Relaxed point defects in AgCuZnSnSe4 (I-4)

Each is one defect in a periodic cell, named by the atoms that it adds and removes. Nearby atoms may have rearranged, and its site needn't be the most stable one. Unless it was free, the lattice is the bulk crystal's, which may come from another functional.

Ag in place of one Sn atom (Ag7Cu6Se24Sn5Zn6, charge -3), relaxed in r2SCAN:
48
Lattice="2.9158 -8.7474 -5.8012 2.9158 8.7474 -5.8012 8.7474 -2.9158 5.8012" pbc="T T T"
Cu 5.931 -2.958 -8.68
Sn 8.734 0.012 -8.684
Cu 5.783 2.898 -8.635
Se 4.543 -1.497 -7.319
Se 10.348 -1.454 -7.272
Se 7.143 -4.368 -7.227
Se 7.134 1.421 -7.232
Se 4.492 4.425 -7.247
Zn 5.836 -5.702 -5.816
Ag 2.93 -2.909 -5.805
Ag 8.708 -2.929 -5.812
Zn 5.701 0.003 -5.738
Se 10.247 -4.521 -4.357
Se 4.324 1.315 -4.365
Se 7.255 -7.161 -4.341
Se 7.269 -1.308 -4.314
Se 13.108 -1.35 -4.3
Se 10.204 1.287 -4.34
Se 7.335 4.531 -4.345
Se 4.405 7.157 -4.327
Se 4.328 -4.52 -4.247
Cu 8.76 -5.842 -2.961
Cu 2.915 0.038 -2.976
Sn 11.652 -2.964 -2.863
Sn 5.816 -2.88 -2.894
Cu 8.701 0.047 -2.879
Ag 5.831 2.912 -2.927
Sn 11.639 2.908 -2.911
Cu 8.721 5.815 -2.925
Se 10.087 -7.309 -1.498
Se 7.447 -4.364 -1.522
Se 10.033 -1.476 -1.528
Se 4.214 -1.415 -1.501
Se 7.452 1.437 -1.45
Se 1.602 1.477 -1.454
Se 10.054 4.341 -1.47
Zn 8.762 -8.758 -0.002
Ag 5.822 -5.796 -0.004
Zn 3.049 -2.932 0.048
Zn 8.731 -2.9 -0.008
Ag 5.886 0.008 -0.014
Ag 11.655 -0.049 -0.032
Zn 8.74 2.781 -0.024
Ag 11.663 5.808 -0.02
Se 10.183 -4.231 1.474
Se 7.308 -1.611 1.523
Se 10.277 1.615 1.496
Sn 8.815 0.005 2.867

Ag in place of one Sn atom (Ag7Cu6Se24Sn5Zn6, charge -2, atomic moments summing to 0.8 μB), relaxed in r2SCAN:
48
Lattice="2.9158 -8.7474 -5.8012 2.9158 8.7474 -5.8012 8.7474 -2.9158 5.8012" pbc="T T T"
Cu 5.918 -2.966 -8.664
Sn 8.732 0.005 -8.683
Cu 5.79 2.904 -8.646
Se 4.525 -1.505 -7.322
Se 10.344 -1.458 -7.273
Se 4.496 4.422 -7.257
Se 7.159 -4.364 -7.213
Se 7.139 1.431 -7.239
Zn 5.845 -5.73 -5.805
Ag 2.916 -2.909 -5.789
Ag 8.706 -2.906 -5.781
Zn 5.706 0.008 -5.776
Ag 2.936 2.872 -5.814
Ag 2.932 8.718 -5.807
Se 10.239 -4.526 -4.362
Se 4.335 1.297 -4.356
Se 7.263 -7.176 -4.338
Se 4.339 -4.519 -4.264
Se 7.251 -1.293 -4.316
Se 13.115 -1.344 -4.31
Se 10.198 1.297 -4.341
Se 7.323 4.532 -4.338
Se 4.407 7.138 -4.322
Cu 8.757 -5.846 -2.959
Cu 2.92 0.036 -2.963
Sn 11.653 -2.954 -2.894
Sn 5.813 -2.889 -2.892
Cu 8.7 0.036 -2.87
Ag 5.811 2.921 -2.93
Sn 11.641 2.91 -2.912
Cu 8.719 5.812 -2.926
Se 10.085 -7.305 -1.497
Se 7.447 -4.365 -1.524
Se 10.049 -1.459 -1.51
Se 4.223 -1.414 -1.5
Se 7.422 1.444 -1.461
Se 1.603 1.474 -1.456
Se 10.063 4.356 -1.474
Zn 8.758 -8.757 -0.009
Ag 5.822 -5.781 -0.001
Zn 3.045 -2.931 0.028
Zn 8.728 -2.902 -0.012
Ag 5.9 -0.008 0.004
Zn 8.744 2.802 -0.047
Se 10.178 -4.228 1.477
Se 7.31 -1.612 1.522
Se 10.265 1.604 1.483
Sn 8.804 0.002 2.879

Cu in place of one Se atom (Ag6Cu7Se23Sn6Zn6, charge +1), loosely relaxed in r2SCAN:
48
Lattice="2.9158 -8.7474 -5.8012 2.9158 8.7474 -5.8012 8.7474 -2.9158 5.8012" pbc="T T T"
Cu 5.933 -2.96 -8.769
Sn 8.501 0.191 -8.503
Cu 5.955 0.518 -8.243
Se 4.589 -1.357 -7.407
Se 7.153 -4.404 -7.264
Se 10.306 -1.384 -7.326
Se 4.558 4.344 -7.258
Ag 8.787 -2.903 -5.88
Zn 5.906 -5.912 -5.789
Ag 2.962 -2.925 -5.759
Ag 3.03 8.629 -5.741
Zn 5.65 -0.126 -5.588
Se 10.152 -4.549 -4.369
Se 7.304 -1.337 -4.351
Se 7.235 -7.262 -4.29
Se 4.436 -4.544 -4.345
Se 13.144 -1.427 -4.301
Se 10.286 1.238 -4.297
Se 4.331 1.395 -4.319
Se 7.291 4.5 -4.3
Se 4.528 7.094 -4.306
Cu 2.754 -5.668 -3.111
Cu 8.733 -5.934 -2.975
Sn 5.835 -2.921 -2.889
Sn 11.489 -2.916 -2.923
Cu 2.912 0.023 -2.9
Cu 8.703 0.021 -2.908
Sn 5.852 2.918 -2.863
Cu 8.731 5.862 -2.871
Se 10.133 -7.264 -1.49
Se 7.473 -4.393 -1.543
Se 4.253 -1.447 -1.504
Se 10.002 -1.442 -1.451
Se 1.584 1.45 -1.457
Se 7.426 1.453 -1.453
Se 10.098 4.378 -1.492
Zn 8.755 -8.724 -0.114
Zn 2.99 -2.924 -0.035
Zn 8.717 -2.945 0.021
Ag 5.835 -0.031 0.021
Ag 11.605 0.047 -0.038
Zn 8.776 2.93 -0.017
Ag 6.176 -5.58 0.305
Se 10.227 -4.235 1.472
Se 7.295 -1.611 1.496
Se 10.201 1.617 1.49
Sn 8.792 -5.842 2.919
Sn 8.775 -0.015 2.89

Cu in place of one Se atom (Ag6Cu7Se23Sn6Zn6, charge -1), relaxed in r2SCAN:
48
Lattice="2.9158 -8.7474 -5.8012 2.9158 8.7474 -5.8012 8.7474 -2.9158 5.8012" pbc="T T T"
Cu 5.848 -2.841 -8.682
Cu 6.607 1.306 -7.71
Se 10.33 -1.367 -7.383
Se 4.453 4.343 -7.284
Se 7.189 -4.28 -7.239
Se 4.74 -1.211 -7.235
Ag 3.11 -2.808 -5.881
Zn 5.972 -5.852 -5.807
Ag 8.893 -2.86 -5.796
Ag 8.033 2.18 -5.815
Zn 5.892 5.736 -5.807
Ag 3.024 8.598 -5.799
Ag 2.897 2.856 -5.746
Zn 6.044 0.416 -5.575
Se 7.475 -7.117 -4.41
Se 4.47 -4.504 -4.355
Se 13.209 -1.362 -4.36
Se 10.205 1.304 -4.421
Se 7.372 4.392 -4.37
Se 4.478 7.016 -4.369
Se 7.295 -1.319 -4.31
Se 10.23 -4.492 -4.245
Se 4.306 1.358 -4.119
Cu 2.706 -5.507 -3.188
Sn 5.716 -8.526 -2.972
Cu 8.787 0.001 -2.938
Sn 11.613 2.894 -2.939
Cu 8.7 -5.784 -2.796
Sn 5.902 -2.934 -2.848
Sn 11.717 -2.898 -2.846
Cu 2.826 -0.052 -2.829
Sn 5.841 2.978 -2.832
Se 4.238 -1.51 -1.475
Se 10.04 -1.494 -1.451
Se 7.487 1.481 -1.487
Se 10.056 4.372 -1.503
Se 10.138 -7.235 -1.449
Se 1.581 1.502 -1.424
Se 7.257 -4.528 -1.316
Zn 8.782 -8.776 -0.081
Ag 5.91 -0.076 -0.054
Zn 8.704 -3.014 -0.023
Zn 8.753 2.936 0.042
Se 10.212 -4.284 1.468
Se 7.342 -1.618 1.495
Se 10.237 1.64 1.52
Cu 5.799 -2.899 2.873
Sn 8.768 0.025 2.905

Cu in place of one Se atom (Ag6Cu7Se23Sn6Zn6, charge -3), loosely relaxed in r2SCAN:
48
Lattice="2.9158 -8.7474 -5.8012 2.9158 8.7474 -5.8012 8.7474 -2.9158 5.8012" pbc="T T T"
Cu 6.072 -2.882 -8.861
Sn 8.503 0.162 -8.673
Se 10.306 -1.347 -7.458
Cu 6.477 1.134 -7.464
Se 5.264 -1.024 -7.422
Se 7.077 -4.338 -7.249
Se 5.562 3.296 -6.877
Ag 3.137 -2.316 -6.176
Ag 8.253 2.685 -6.205
Ag 8.774 -2.763 -5.939
Zn 5.757 -5.848 -5.834
Ag 3.138 2.951 -5.817
Zn 6.12 5.494 -5.687
Ag 14.392 -3.002 -5.574
Zn 5.695 -0.047 -5.288
Se 4.252 -4.343 -4.585
Se 10.01 1.46 -4.622
Se 4.57 7.041 -4.561
Se 10.051 -4.567 -4.532
Se 7.209 -7.155 -4.395
Se 12.821 -1.377 -4.353
Se 7.353 -1.372 -4.19
Se 7.464 4.35 -4.054
Se 4.254 1.297 -3.968
Cu 2.671 -5.695 -3.403
Cu 8.693 -5.818 -2.976
Cu 8.875 0.125 -3.013
Sn 5.772 -2.988 -2.94
Sn 11.836 2.566 -2.913
Cu 2.617 -0.105 -2.815
Cu 8.886 5.818 -2.753
Sn 11.416 -3.144 -2.628
Sn 5.861 2.89 -2.647
Se 10.116 -7.165 -1.481
Se 4.102 -1.64 -1.501
Se 10.196 4.237 -1.514
Se 7.301 -4.402 -1.45
Se 9.979 -1.188 -1.382
Se 7.478 1.324 -1.416
Se 1.4 1.445 -1.409
Zn 8.63 -8.701 -0.083
Ag 5.672 -0.089 -0.082
Zn 8.702 -2.754 -0.012
Zn 8.76 2.943 -0.04
Se 10.119 -4.228 1.335
Se 7.216 -1.544 1.527
Se 10.285 1.655 1.476
Sn 8.728 0.085 2.876

Cu in place of one Sn atom (Ag6Cu7Se24Sn5Zn6, charge -3), relaxed in r2SCAN:
48
Lattice="2.9158 -8.7474 -5.8012 2.9158 8.7474 -5.8012 8.7474 -2.9158 5.8012" pbc="T T T"
Cu 5.929 -2.983 -8.666
Sn 8.733 0.015 -8.689
Cu 5.813 2.911 -8.66
Se 7.235 -4.488 -7.364
Se 4.564 -1.463 -7.293
Se 10.339 -1.465 -7.279
Se 7.151 1.443 -7.231
Se 4.499 4.404 -7.249
Zn 5.897 -5.716 -5.86
Ag 8.655 -2.972 -5.871
Ag 2.933 -2.9 -5.81
Zn 11.66 -0.016 -5.801
Ag 2.962 2.843 -5.753
Zn 5.722 0.051 -5.699
Ag 8.705 2.995 -5.741
Zn 5.953 5.767 -5.718
Se 7.276 -7.18 -4.353
Se 10.225 -4.509 -4.36
Se 4.372 -4.523 -4.291
Se 7.291 -1.327 -4.319
Se 13.112 -1.345 -4.304
Se 10.203 1.294 -4.328
Se 4.394 7.156 -4.325
Se 4.47 1.42 -4.235
Se 7.188 4.412 -4.225
Cu 8.749 -5.839 -2.955
Cu 2.974 0.073 -2.973
Cu 8.676 5.767 -2.954
Sn 11.649 -2.955 -2.865
Sn 5.822 -2.886 -2.893
Cu 5.828 2.913 -2.908
Cu 8.671 0.072 -2.847
Se 7.335 1.555 -1.575
Se 10.076 -7.306 -1.489
Se 7.433 -4.372 -1.497
Se 4.215 -1.453 -1.477
Se 10.052 -1.445 -1.495
Se 1.6 1.48 -1.466
Se 10.047 4.337 -1.48
Ag 5.924 0.031 -0.078
Zn 8.681 2.776 -0.068
Zn 8.735 -2.895 -0.005
Se 10.217 -4.198 1.482
Se 7.267 -1.621 1.504
Se 10.229 1.622 1.476
Sn 8.745 -5.831 2.89
Sn 8.786 -0.004 2.862
Ag 8.746 -2.941 5.772

Cu in place of one Sn atom (Ag6Cu7Se24Sn5Zn6, charge -2, atomic moments summing to 0.8 μB), relaxed in r2SCAN:
48
Lattice="2.9158 -8.7474 -5.8012 2.9158 8.7474 -5.8012 8.7474 -2.9158 5.8012" pbc="T T T"
Cu 5.921 -2.987 -8.665
Sn 8.734 0.009 -8.688
Cu 5.822 2.915 -8.669
Se 7.253 -4.486 -7.352
Se 4.553 -1.472 -7.297
Se 10.335 -1.467 -7.278
Se 4.5 4.397 -7.258
Se 7.156 1.447 -7.239
Zn 5.9 -5.74 -5.855
Ag 8.657 -2.957 -5.843
Ag 2.924 -2.901 -5.799
Zn 11.655 -0.013 -5.805
Ag 2.929 8.72 -5.812
Zn 5.726 0.058 -5.73
Ag 2.967 2.849 -5.747
Ag 8.704 3.002 -5.741
Zn 5.952 5.767 -5.744
Se 7.279 -7.19 -4.352
Se 10.218 -4.506 -4.351
Se 4.383 -4.525 -4.308
Se 7.275 -1.313 -4.32
Se 13.117 -1.338 -4.311
Se 10.199 1.311 -4.326
Se 4.403 7.137 -4.324
Se 4.462 1.399 -4.233
Se 7.188 4.422 -4.224
Cu 8.745 -5.844 -2.952
Cu 2.97 0.064 -2.958
Cu 8.682 5.767 -2.951
Sn 5.825 -2.9 -2.894
Sn 11.654 -2.944 -2.885
Cu 5.816 2.916 -2.922
Cu 8.668 0.07 -2.849
Se 7.314 1.568 -1.566
Se 10.076 -7.305 -1.488
Se 7.434 -4.376 -1.495
Se 4.224 -1.457 -1.481
Se 10.056 -1.437 -1.488
Se 1.597 1.473 -1.468
Se 10.061 4.352 -1.482
Ag 5.933 0.014 -0.064
Zn 8.686 2.818 -0.073
Zn 8.735 -2.898 -0.007
Se 10.207 -4.207 1.485
Se 7.274 -1.617 1.503
Se 10.216 1.608 1.47
Sn 8.748 -5.831 2.894
Sn 8.775 -0.008 2.876

Zn in place of one Ag atom (Ag5Cu6Se24Sn6Zn7, charge +1), relaxed in r2SCAN:
48
Lattice="2.9158 -8.7474 -5.8012 2.9158 8.7474 -5.8012 8.7474 -2.9158 5.8012" pbc="T T T"
Cu 5.829 -2.887 -8.747
Cu 5.824 2.872 -8.749
Se 7.106 -4.393 -7.306
Se 4.528 -1.46 -7.278
Se 10.299 -1.455 -7.301
Se 7.126 1.465 -7.258
Se 4.529 4.346 -7.296
Zn 5.822 -5.827 -5.777
Ag 8.71 -2.938 -5.826
Zn 5.814 -0.003 -5.764
Ag 2.935 2.894 -5.804
Ag 8.742 2.92 -5.78
Se 13.169 -1.412 -4.421
Se 4.31 7.231 -4.41
Se 7.291 -7.158 -4.338
Se 4.37 -4.509 -4.322
Se 10.197 -4.515 -4.341
Se 7.289 -1.328 -4.319
Se 4.358 1.31 -4.281
Se 10.238 1.32 -4.308
Se 7.277 4.534 -4.288
Sn 5.811 -8.699 -2.897
Cu 8.725 -5.815 -2.921
Sn 11.663 -2.964 -2.899
Sn 5.83 -2.914 -2.896
Cu 2.872 -0.006 -2.869
Cu 8.75 -0.001 -2.916
Sn 5.826 2.914 -2.887
Se 10.05 -7.284 -1.49
Se 7.418 -4.37 -1.475
Se 4.24 -1.46 -1.466
Se 10.101 -1.466 -1.507
Se 7.471 1.494 -1.486
Se 1.504 1.397 -1.39
Se 10.157 4.422 -1.392
Zn 8.732 -8.747 -0.04
Ag 11.668 -5.842 -0.021
Zn 2.924 -2.929 -0.021
Zn 8.763 -2.917 -0.025
Ag 5.863 0.016 -0.034
Zn 8.766 2.905 0.045
Zn 11.663 5.828 -0.002
Se 10.22 -4.229 1.464
Se 7.29 -1.614 1.458
Se 10.21 1.548 1.497
Sn 8.802 -5.834 2.892
Cu 5.862 -2.909 2.923
Sn 8.701 -0.011 2.898

Zn in place of one Sn atom (Ag6Cu6Se24Sn5Zn7, charge -2), relaxed in r2SCAN:
48
Lattice="2.9158 -8.7474 -5.8012 2.9158 8.7474 -5.8012 8.7474 -2.9158 5.8012" pbc="T T T"
Cu 5.891 -2.963 -8.687
Sn 8.734 0.009 -8.694
Cu 5.826 2.914 -8.68
Se 7.216 -4.451 -7.349
Se 4.551 -1.451 -7.286
Se 10.341 -1.45 -7.279
Se 4.502 4.391 -7.261
Se 7.149 1.441 -7.247
Zn 5.891 -5.753 -5.862
Ag 8.69 -2.954 -5.855
Ag 2.934 -2.906 -5.812
Ag 2.951 2.864 -5.758
Ag 8.706 2.963 -5.755
Zn 5.757 0.044 -5.714
Zn 5.913 5.769 -5.728
Se 7.273 -7.171 -4.343
Se 4.385 -4.526 -4.313
Se 10.222 -4.507 -4.347
Se 7.29 -1.333 -4.321
Se 13.112 -1.336 -4.307
Se 10.215 1.31 -4.327
Se 4.442 1.384 -4.252
Se 4.388 7.155 -4.326
Se 7.217 4.44 -4.241
Cu 8.744 -5.833 -2.945
Sn 5.827 -2.901 -2.895
Sn 11.655 -2.943 -2.874
Cu 2.953 0.043 -2.947
Cu 8.699 0.049 -2.878
Zn 5.826 2.906 -2.889
Sn 11.663 2.913 -2.898
Cu 8.7 5.794 -2.934
Se 10.079 -7.3 -1.493
Se 7.428 -4.375 -1.484
Se 4.213 -1.476 -1.474
Se 10.06 -1.453 -1.49
Se 1.596 1.472 -1.474
Se 7.364 1.523 -1.545
Se 10.06 4.351 -1.479
Ag 5.876 0.019 -0.065
Zn 8.695 2.826 -0.058
Zn 8.754 -8.752 -0.001
Zn 8.738 -2.901 0
Se 10.203 -4.224 1.483
Se 7.279 -1.601 1.493
Se 10.21 1.612 1.471
Sn 8.775 -0.001 2.874
Ag 8.748 -2.929 5.785

Zn in place of one Sn atom (Ag6Cu6Se24Sn5Zn7, charge -1, atomic moments summing to 0.8 μB), relaxed in r2SCAN:
48
Lattice="2.9158 -8.7474 -5.8012 2.9158 8.7474 -5.8012 8.7474 -2.9158 5.8012" pbc="T T T"
Cu 5.883 -2.957 -8.68
Sn 8.739 0.008 -8.697
Cu 5.829 2.919 -8.674
Se 7.222 -4.441 -7.348
Se 4.535 -1.461 -7.285
Se 10.336 -1.46 -7.273
Se 7.163 1.452 -7.252
Se 4.497 4.387 -7.262
Zn 5.892 -5.758 -5.867
Ag 8.688 -2.952 -5.831
Ag 2.928 -2.905 -5.789
Zn 5.764 0.049 -5.753
Zn 5.916 5.777 -5.76
Ag 2.923 8.732 -5.801
Ag 2.955 2.868 -5.745
Ag 8.711 2.973 -5.743
Se 7.276 -7.171 -4.346
Se 4.386 -4.531 -4.318
Se 10.216 -4.518 -4.347
Se 7.281 -1.319 -4.324
Se 13.117 -1.328 -4.309
Se 10.205 1.311 -4.325
Se 4.441 1.368 -4.256
Se 4.39 7.139 -4.326
Se 7.213 4.452 -4.244
Cu 8.743 -5.837 -2.937
Sn 5.825 -2.91 -2.9
Sn 11.656 -2.938 -2.892
Cu 2.958 0.048 -2.931
Cu 8.702 0.038 -2.874
Zn 5.823 2.909 -2.916
Cu 8.7 5.79 -2.928
Se 7.355 1.514 -1.551
Se 10.08 -7.295 -1.487
Se 7.424 -4.38 -1.486
Se 4.226 -1.466 -1.479
Se 10.067 -1.451 -1.479
Se 1.591 1.468 -1.471
Se 10.065 4.359 -1.475
Zn 8.696 2.83 -0.075
Zn 8.752 -8.752 -0.01
Zn 8.735 -2.906 -0.007
Ag 5.888 0.019 -0.045
Se 10.202 -4.218 1.489
Se 7.276 -1.609 1.493
Se 10.21 1.608 1.472
Sn 8.747 -5.831 2.898
Sn 8.764 -0.006 2.881

Sn in place of one Ag atom (Ag5Cu6Se24Sn7Zn6, charge +3), relaxed in r2SCAN:
48
Lattice="2.9158 -8.7474 -5.8012 2.9158 8.7474 -5.8012 8.7474 -2.9158 5.8012" pbc="T T T"
Cu 5.8 -2.906 -8.727
Se 7.097 -4.397 -7.31
Se 4.541 -1.47 -7.256
Se 10.287 -1.477 -7.299
Se 4.527 4.322 -7.294
Se 7.114 1.466 -7.215
Ag 2.922 -2.918 -5.815
Ag 8.675 -2.929 -5.835
Ag 2.928 2.887 -5.815
Ag 8.747 2.919 -5.777
Zn 5.876 -5.769 -5.695
Zn 5.801 -0.014 -5.722
Se 7.336 -7.166 -4.346
Se 4.363 -4.489 -4.313
Se 10.161 -4.498 -4.349
Se 7.286 -1.334 -4.315
Se 13.11 -1.338 -4.323
Se 4.345 1.329 -4.283
Se 10.221 1.292 -4.311
Se 7.275 4.522 -4.284
Se 4.382 7.156 -4.335
Cu 2.957 -5.864 -2.91
Cu 8.717 -5.796 -2.918
Sn 5.844 -2.917 -2.89
Cu 2.921 -0.028 -2.893
Cu 8.739 -0.023 -2.92
Sn 5.821 2.907 -2.88
Sn 5.868 -8.611 -2.822
Sn 11.594 -3.04 -2.808
Se 10.045 -7.255 -1.482
Se 7.409 -4.382 -1.468
Se 10.083 -1.457 -1.492
Se 4.268 -1.448 -1.468
Se 1.593 1.467 -1.476
Se 7.496 1.502 -1.508
Se 10.08 4.35 -1.48
Zn 8.679 -8.709 -0.097
Zn 3.009 -2.985 -0.097
Ag 5.9 0.028 -0.068
Zn 8.742 -2.926 -0.04
Zn 8.698 2.864 0.108
Se 10.235 -4.203 1.443
Se 7.274 -1.619 1.436
Se 10.219 1.547 1.482
Sn 8.879 -5.891 2.794
Sn 8.62 0.047 2.829
Cu 5.837 -2.89 2.884
Sn 8.745 -2.917 5.792

Sn in place of one Ag atom (Ag5Cu6Se24Sn7Zn6, charge +1), loosely relaxed in r2SCAN:
48
Lattice="2.9158 -8.7474 -5.8012 2.9158 8.7474 -5.8012 8.7474 -2.9158 5.8012" pbc="T T T"
Cu 5.784 -2.948 -8.69
Se 7.182 -4.353 -7.272
Se 10.39 -1.472 -7.258
Se 4.514 -1.448 -7.284
Se 7.156 1.425 -7.276
Se 4.502 4.37 -7.261
Sn 2.937 -8.736 -5.793
Zn 5.88 -5.772 -5.771
Ag 2.928 -2.914 -5.81
Ag 8.763 -2.899 -5.795
Zn 5.837 -0.014 -5.787
Se 7.295 -7.154 -4.321
Se 4.378 -4.508 -4.323
Se 10.196 -4.517 -4.328
Se 7.283 -1.333 -4.323
Se 4.383 1.314 -4.347
Se 10.172 1.305 -4.342
Se 7.3 4.471 -4.331
Se 12.989 -1.217 -4.175
Se 4.512 7.027 -4.195
Cu 2.961 -5.81 -2.87
Cu 8.733 -5.818 -2.908
Sn 5.834 -2.913 -2.897
Cu 2.938 -0.047 -2.948
Cu 8.722 0.001 -2.91
Sn 5.815 2.907 -2.906
Sn 5.897 -8.733 -2.842
Sn 11.589 -2.948 -2.833
Se 1.717 1.606 -1.626
Se 9.984 4.251 -1.603
Se 10.062 -7.272 -1.471
Se 7.421 -4.364 -1.48
Se 4.223 -1.474 -1.48
Se 10.021 -1.457 -1.457
Se 7.382 1.434 -1.486
Zn 8.72 -8.717 -0.018
Ag 5.836 -5.837 -0.032
Zn 2.969 -2.971 -0.024
Zn 8.726 -2.919 0.01
Ag 5.808 -0.026 0
Ag 11.654 -0.025 -0.008
Zn 8.686 2.879 -0.01
Se 10.201 1.62 1.426
Se 10.192 -4.246 1.467
Se 7.294 -1.588 1.48
Sn 8.775 -5.899 2.839
Sn 8.716 0.072 2.846
Cu 5.808 -2.893 2.852

Sn in place of one Ag atom (Ag5Cu6Se24Sn7Zn6, charge +2, atomic moments summing to 0.7 μB), loosely relaxed in r2SCAN:
48
Lattice="2.9158 -8.7474 -5.8012 2.9158 8.7474 -5.8012 8.7474 -2.9158 5.8012" pbc="T T T"
Cu 5.797 -2.926 -8.709
Se 7.144 -4.373 -7.29
Se 4.526 -1.459 -7.272
Se 10.344 -1.475 -7.279
Se 7.138 1.446 -7.253
Se 4.515 4.35 -7.277
Ag 2.922 -2.912 -5.809
Ag 8.729 -2.913 -5.813
Zn 5.828 -0.015 -5.764
Zn 5.869 -5.769 -5.74
Se 7.307 -7.156 -4.334
Se 4.37 -4.497 -4.318
Se 10.184 -4.512 -4.337
Se 7.286 -1.334 -4.321
Se 13.051 -1.281 -4.253
Se 4.37 1.324 -4.325
Se 10.199 1.3 -4.326
Se 7.29 4.493 -4.307
Se 4.449 7.096 -4.265
Cu 2.954 -5.836 -2.895
Cu 8.725 -5.811 -2.911
Sn 5.839 -2.913 -2.893
Cu 2.936 -0.025 -2.922
Cu 8.726 -0.005 -2.915
Sn 5.818 2.907 -2.895
Sn 5.883 -8.679 -2.834
Sn 11.594 -2.987 -2.824
Se 10.054 -7.265 -1.475
Se 7.415 -4.373 -1.472
Se 4.236 -1.465 -1.475
Se 10.049 -1.454 -1.476
Se 1.652 1.535 -1.549
Se 7.427 1.461 -1.491
Se 10.031 4.296 -1.542
Zn 8.705 -8.718 -0.053
Ag 5.833 -5.835 -0.005
Zn 2.982 -2.978 -0.048
Zn 8.732 -2.918 -0.014
Sn 0.009 0.004 -0.002
Ag 5.839 -0.008 -0.026
Ag 11.662 -0.024 -0.015
Zn 8.694 2.866 0.043
Se 10.211 -4.219 1.459
Se 7.285 -1.602 1.463
Se 10.212 1.585 1.455
Sn 8.824 -5.892 2.82
Sn 8.675 0.058 2.841
Cu 5.825 -2.899 2.872

Sn in place of one Cu atom (Ag6Cu5Se24Sn7Zn6, charge +3), loosely relaxed in r2SCAN:
48
Lattice="2.9158 -8.7474 -5.8012 2.9158 8.7474 -5.8012 8.7474 -2.9158 5.8012" pbc="T T T"
Cu 5.839 -2.95 -8.71
Se 7.159 -4.371 -7.276
Se 4.555 -1.469 -7.281
Se 10.348 -1.472 -7.276
Se 7.233 1.392 -7.204
Se 4.405 4.443 -7.194
Zn 5.896 -5.921 -5.899
Ag 8.751 -2.929 -5.821
Zn 5.734 -0.052 -5.697
Se 10.2 -4.514 -4.355
Se 4.466 -4.421 -4.407
Se 13.035 -1.445 -4.407
Se 7.321 -7.123 -4.339
Se 7.309 -1.328 -4.343
Se 4.36 1.34 -4.3
Se 10.2 1.276 -4.33
Se 7.311 4.488 -4.291
Se 4.373 7.128 -4.313
Sn 5.939 -8.808 -3.009
Sn 2.897 -5.827 -2.927
Cu 8.766 -5.814 -2.924
Cu 2.893 0.034 -2.908
Cu 8.712 0.012 -2.916
Sn 5.838 2.905 -2.868
Sn 11.56 -3.028 -2.784
Sn 5.913 -2.814 -2.784
Se 10.089 -7.272 -1.503
Se 7.459 -4.377 -1.474
Se 4.192 -1.441 -1.476
Se 10.032 -1.446 -1.482
Se 7.431 1.448 -1.469
Se 1.559 1.457 -1.487
Se 10.031 4.367 -1.461
Zn 8.712 -8.663 -0.099
Ag 0.055 -0.079 -0.053
Ag 5.896 -5.784 0.041
Ag 11.617 -5.774 -0.041
Zn 8.736 -2.895 0.027
Ag 11.59 -0.065 0.042
Ag 5.827 -0.006 -0.021
Zn 8.743 2.877 0.014
Zn 3.018 -2.882 0.087
Se 10.213 -4.216 1.48
Se 7.274 -1.589 1.473
Se 10.214 1.601 1.479
Sn 8.64 -5.74 2.803
Cu 5.846 -2.909 2.894
Sn 8.744 0.002 2.869

Sn in place of one Cu atom (Ag6Cu5Se24Sn7Zn6, charge +2, atomic moments summing to 0.7 μB), relaxed in r2SCAN:
48
Lattice="2.9158 -8.7474 -5.8012 2.9158 8.7474 -5.8012 8.7474 -2.9158 5.8012" pbc="T T T"
Cu 5.823 -2.952 -8.711
Se 7.178 -4.386 -7.309
Se 4.52 -1.478 -7.291
Se 10.355 -1.493 -7.279
Se 7.302 1.291 -7.136
Se 4.32 4.548 -7.128
Zn 5.925 -5.905 -5.887
Ag 8.751 -2.948 -5.82
Zn 5.757 -0.092 -5.718
Se 4.568 -4.345 -4.471
Se 12.95 -1.506 -4.447
Se 7.309 -7.16 -4.325
Se 10.164 -4.563 -4.343
Se 7.344 -1.316 -4.335
Se 4.386 1.328 -4.321
Se 10.213 1.323 -4.312
Se 7.304 4.514 -4.331
Se 4.363 7.145 -4.297
Sn 5.922 -8.825 -2.962
Cu 8.754 -5.86 -2.897
Sn 2.905 -5.813 -2.904
Cu 2.904 0.048 -2.914
Cu 8.736 0.033 -2.914
Sn 5.862 2.913 -2.908
Sn 11.544 -3.035 -2.826
Sn 5.942 -2.825 -2.817
Se 10.078 -7.297 -1.466
Se 7.468 -4.379 -1.471
Se 10.035 -1.457 -1.49
Se 4.216 -1.447 -1.502
Se 1.579 1.468 -1.481
Se 7.435 1.46 -1.482
Se 10.005 4.404 -1.457
Zn 8.681 -8.691 -0.064
Ag 5.884 -5.776 0.022
Ag 11.596 -5.78 -0.011
Zn 8.739 -2.894 0.02
Ag 0.063 -0.056 -0.047
Ag 11.597 -0.085 0.037
Ag 5.832 -0.005 -0.041
Zn 8.741 2.888 0.012
Zn 2.983 -2.842 0.066
Se 10.203 -4.201 1.492
Se 7.28 -1.58 1.467
Se 10.199 1.587 1.479
Sn 8.64 -5.713 2.852
Cu 5.839 -2.901 2.87
Sn 8.738 0.002 2.888
